Relaxed surfaces of CdZn15 (P-6m2)

Miller indices refer to the conventional cell with roughly a = 5.2 Å, c = 9.8 Å. A slab's termination, or an adsorbate's site, needn't be the most stable one. Unless it was free, the lattice is the bulk crystal's, which may come from another functional.

A (21-33) slab (7 Cd and 105 Zn atoms), relaxed in r2SCAN+rVV10 with the first 40 atoms held:
112
Lattice="11.0617 0 0 -1.2572 13.8963 0 0 0 25.0355" pbc="T T F"
Zn 1.759 5.672 10.817
Cd 7.29 5.663 10.818
Zn 1.127 12.608 10.826
Zn 6.659 12.616 10.823
Zn 4.435 4.901 10.908
Zn 3.811 11.863 10.898
Zn 9.423 11.86 10.943
Zn 10.145 4.914 10.984
Zn 1.759 1.16 11.58
Zn 7.29 1.153 11.581
Zn 1.135 8.102 11.574
Zn 6.665 8.111 11.574
Zn 4.444 0.396 11.655
Zn 3.901 7.358 11.709
Zn 10.137 0.413 11.761
Zn 9.512 7.375 11.751
Zn 1.127 3.601 12.35
Zn 6.659 3.609 12.347
Zn 0.502 10.562 12.34
Cd 6.033 10.553 12.342
Zn 3.811 2.856 12.422
Zn 3.178 9.791 12.432
Zn 9.423 2.854 12.467
Zn 8.888 9.804 12.508
Zn 0.502 6.05 13.104
Zn 6.033 6.043 13.105
Zn -0.122 12.992 13.097
Zn 5.407 13 13.098
Zn 3.187 5.285 13.179
Zn 2.643 12.248 13.233
Zn 8.88 5.303 13.284
Zn 8.255 12.265 13.275
Cd 6.033 1.547 13.866
Zn 0.502 1.556 13.864
Zn 2.554 7.746 13.945
Zn -0.13 8.491 13.873
Zn 5.402 8.499 13.87
Zn 3.178 0.785 13.955
Zn 8.888 0.798 14.031
Zn 8.166 7.744 13.99
Cd 8.954 9.09 7.74
Cd 7.959 0.081 7.902
Zn 3.249 9.905 8.041
Zn 0.452 13.423 8
Zn 9.467 2.328 8.067
Zn 6.789 2.499 8.12
Zn 4.112 3.098 8.144
Zn 0.991 1.896 8.185
Zn 8.482 4.722 8.228
Zn 5.819 4.902 8.16
Zn 7.356 6.987 8.226
Zn 0.563 8.807 8.157
Zn 6.207 9.285 8.269
Zn 7.775 11.588 8.303
Zn -0.599 11.27 8.536
Zn 5.12 11.624 8.462
Zn 2.576 12.296 8.52
Zn 0.024 4.357 8.62
Zn 3.157 5.371 8.568
Zn 10.014 6.76 8.997
Zn 9.204 13.752 8.982
Zn 5.018 7.106 9.208
Zn 3.285 0.936 9.286
Zn 2.486 7.704 9.275
Zn 5.771 0.104 9.396
Zn 2.246 3.302 9.949
Zn 1.7 10.23 10.07
Zn 5.345 2.504 10.331
Zn 8.182 3.124 10.26
Zn -0.798 9.331 10.336
Zn 4.53 9.405 10.252
Zn 7.691 10.041 10.27
Zn 10.785 2.358 10.369
Zn 5.017 4.017 14.367
Zn -0.076 3.949 14.6
Zn -0.655 10.905 14.616
Zn 4.531 10.889 14.659
Zn 2.455 3.123 14.763
Zn 1.907 10.085 14.873
Zn 8.036 10.12 15.091
Zn 8.679 3.152 15.17
Zn 1.753 5.669 15.245
Zn 10.242 6.543 15.193
Zn 9.598 13.444 15.197
Zn 1.16 12.639 15.306
Zn 3.829 13.308 15.298
Zn 6.968 12.546 15.453
Zn 7.876 5.603 15.738
Cd 5.272 6.211 15.989
Zn 4.297 8.726 16.29
Zn 6.473 3.549 16.395
Zn 7.045 8.203 16.42
Zn 7.586 1.255 16.45
Zn -0.16 2.095 16.739
Zn -0.624 9.103 16.669
Zn 6.135 10.564 16.82
Zn 3.903 3.989 16.86
Zn 5.069 1.532 16.952
Zn 10.043 4.629 16.998
Zn 9.356 11.499 16.989
Zn 2.505 1.844 17.223
Zn 1.432 4.195 17.34
Zn 2.984 6.52 17.297
Zn 1.922 8.824 17.271
Zn 9.032 7.112 17.438
Zn 0.837 11.174 17.4
Zn 5.361 13.015 17.431
Zn 8.228 13.865 17.386
Zn 0.48 6.737 17.48
Zn 2.321 13.432 17.489
Zn -0.262 13.673 17.484
Cd 3.584 11.016 17.689

A (20-23) slab (6 Cd and 90 Zn atoms), relaxed in r2SCAN+rVV10 with the first 44 atoms held:
96
Lattice="5.2738 0 0 2.6369 23.7893 0 0 0 26.5074" pbc="T T F"
Cd 5.274 7.949 10.921
Zn 2.637 7.953 10.915
Zn 3.961 19.841 10.924
Zn 6.586 19.841 10.924
Zn 2.637 22.265 11.696
Zn 1.327 10.457 11.75
Zn 3.947 10.457 11.75
Zn 5.274 22.343 11.762
Zn 2.637 1.344 11.854
Zn 5.274 1.338 11.862
Zn 3.964 13.241 11.85
Zn 6.584 13.241 11.85
Zn 1.31 3.693 12.572
Zn 3.964 3.693 12.572
Zn 2.637 15.579 12.584
Zn 5.274 15.668 12.635
Zn 1.312 6.632 12.79
Zn 3.961 6.632 12.79
Cd 2.637 18.528 12.788
Zn 5.274 18.532 12.782
Zn 2.637 9.055 13.562
Zn 5.274 9.133 13.629
Zn 3.964 21.036 13.617
Zn 6.584 21.036 13.617
Zn 1.31 0.031 13.717
Zn 3.964 0.031 13.717
Zn 2.637 11.918 13.729
Zn 5.274 11.923 13.721
Zn 3.947 14.272 14.439
Zn 6.601 14.272 14.439
Zn 2.637 2.369 14.451
Zn 5.274 2.458 14.502
Zn 5.274 5.322 14.649
Cd 2.637 5.318 14.654
Zn 3.949 17.211 14.657
Zn 6.598 17.211 14.657
Zn 5.274 19.635 15.429
Zn 1.31 7.826 15.484
Zn 3.964 7.826 15.484
Zn 2.637 19.712 15.496
Zn 1.327 10.611 15.584
Zn 3.947 10.611 15.584
Zn 2.637 22.503 15.588
Zn 5.274 22.497 15.595
Zn 3.943 23.144 7.35
Zn 6.605 23.144 7.351
Zn 2.636 1.484 8.019
Zn 5.274 1.508 7.983
Zn 2.639 4.194 8.091
Zn 5.276 4.206 8.084
Zn 1.339 8.97 8.687
Zn 3.929 8.968 8.687
Zn 1.329 6.352 8.757
Zn 3.947 6.353 8.755
Cd 5.273 21.202 8.826
Zn 2.636 21.55 9.102
Zn 5.269 11.029 9.436
Zn 2.633 11.051 9.45
Zn 5.277 13.558 9.549
Zn 2.64 13.574 9.551
Zn 2.637 17.822 9.913
Zn 1.325 0.006 9.995
Zn 3.947 0.006 9.995
Zn 1.321 2.768 9.978
Zn 3.955 2.767 9.977
Zn 5.275 17.822 9.987
Zn 3.961 15.66 10.244
Zn 6.59 15.66 10.245
Zn 5.273 5.011 10.768
Zn 2.637 5.091 10.803
Zn 1.292 0.873 16.35
Zn 3.983 0.871 16.349
Zn 5.274 12.974 16.32
Zn 1.313 3.625 16.52
Zn 3.964 3.626 16.52
Zn 2.638 15.98 16.548
Zn 2.637 13.392 16.637
Cd 5.275 15.7 16.887
Zn 3.95 18.124 17.276
Zn 6.596 18.123 17.277
Zn 3.989 20.733 17.45
Zn 6.557 20.732 17.451
Zn 2.639 9.477 17.642
Zn 5.277 9.527 17.784
Zn 1.317 7.372 18.105
Zn 3.965 7.372 18.103
Zn 1.343 11.692 18.083
Zn 3.933 11.693 18.083
Zn 2.641 5.231 18.241
Zn 5.278 5.233 18.198
Zn 5.27 22.83 18.329
Zn 2.642 1.633 18.404
Zn 2.634 22.46 18.554
Cd 5.281 1.162 19.054
Zn 1.31 3.477 19.482
Zn 3.973 3.477 19.482

A (21-31) slab (6 Cd and 90 Zn atoms), relaxed in r2SCAN+rVV10 with the first 40 atoms held:
96
Lattice="11.0617 0 0 4.7759 12.457 0 0 0 24.4695" pbc="T T F"
Zn 2.384 2.888 10.47
Zn 7.916 2.883 10.477
Cd 4.776 9.108 10.472
Zn 10.307 9.105 10.481
Zn 3.901 5.317 10.615
Zn 9.512 5.354 10.64
Zn 11.734 11.495 10.589
Zn 6.365 11.595 10.629
Zn 6.665 5.03 11.323
Zn 12.196 5.031 11.315
Zn 9.05 11.264 11.322
Zn 14.58 11.267 11.315
Zn 5.693 1.209 11.445
Zn 11.402 1.281 11.473
Zn 13.616 7.425 11.456
Zn 8.166 7.469 11.463
Zn 3.017 0.96 12.18
Cd 8.547 0.964 12.172
Zn 5.402 7.196 12.177
Zn 10.931 7.201 12.17
Zn 4.444 3.351 12.289
Zn 10.137 3.451 12.328
Zn 12.448 9.63 12.314
Zn 6.998 9.667 12.339
Zn 1.759 3.12 13.022
Zn 7.29 3.123 13.015
Zn 4.15 9.343 13.023
Zn 9.682 9.344 13.014
Zn 3.178 5.522 13.144
Zn 8.888 5.594 13.173
Zn 11.101 11.738 13.155
Zn 5.651 11.782 13.162
Cd 6.033 5.277 13.871
Zn 11.564 5.273 13.88
Zn 8.417 11.514 13.87
Zn 13.949 11.509 13.877
Zn 5.158 1.486 14.014
Zn 10.769 1.523 14.039
Zn 12.991 7.664 13.989
Zn 7.622 7.764 14.028
Zn 8.633 9.357 7.444
Zn 5.889 3.016 7.497
Zn 11.563 3.111 7.517
Cd 7.314 5.341 7.763
Zn 8.531 3.012 7.886
Zn 3.147 3.073 7.879
Zn 6.134 9.225 7.892
Zn 3.633 9.424 7.871
Zn 10.914 8.782 7.975
Zn 10.056 1.126 8.139
Zn 10.163 5.128 8.143
Zn 4.577 5.178 8.124
Zn 4.425 1.01 8.284
Zn 4.989 11.453 8.346
Zn 7.635 11.474 8.333
Zn 12.854 5.051 8.512
Zn 10.24 11.195 8.493
Zn 1.603 1.152 8.694
Zn 6.998 1.034 8.774
Zn 13.504 11.558 8.754
Zn 3.183 7.178 8.855
Zn 8.892 7.249 8.875
Zn 6.122 6.983 9.504
Zn 11.548 6.912 9.585
Zn 12.84 9.244 9.612
Zn 10.501 3.067 9.893
Zn 5.234 3.181 9.937
Zn 7.731 9.394 9.925
Zn 2.309 1.175 14.61
Zn 4.496 7.427 14.555
Zn 10.421 7.539 14.714
Zn 7.833 1.235 14.762
Zn 3.614 3.431 14.923
Zn 9.257 3.506 14.916
Zn 6.13 9.626 14.997
Zn 11.75 9.791 15.039
Zn 6.28 3.103 15.648
Zn 8.934 9.553 15.598
Zn 11.78 3.202 15.749
Zn 4.87 11.684 15.826
Zn 10.339 11.734 15.842
Cd 14.394 9.436 16.099
Zn 10.501 5.399 16.261
Zn 6.259 7.093 16.326
Zn 7.493 11.553 16.289
Zn 13.057 11.713 16.334
Zn 2.231 5.049 16.412
Zn 4.146 1.315 16.525
Zn 9.882 1.347 16.517
Zn 7.76 4.954 16.455
Zn 8.729 7.205 16.523
Zn 12.328 7.395 16.451
Zn 4.897 4.933 16.551
Zn 1.357 1.133 17.012
Zn 3.699 7.004 17.034
Cd 6.787 1.208 17.459
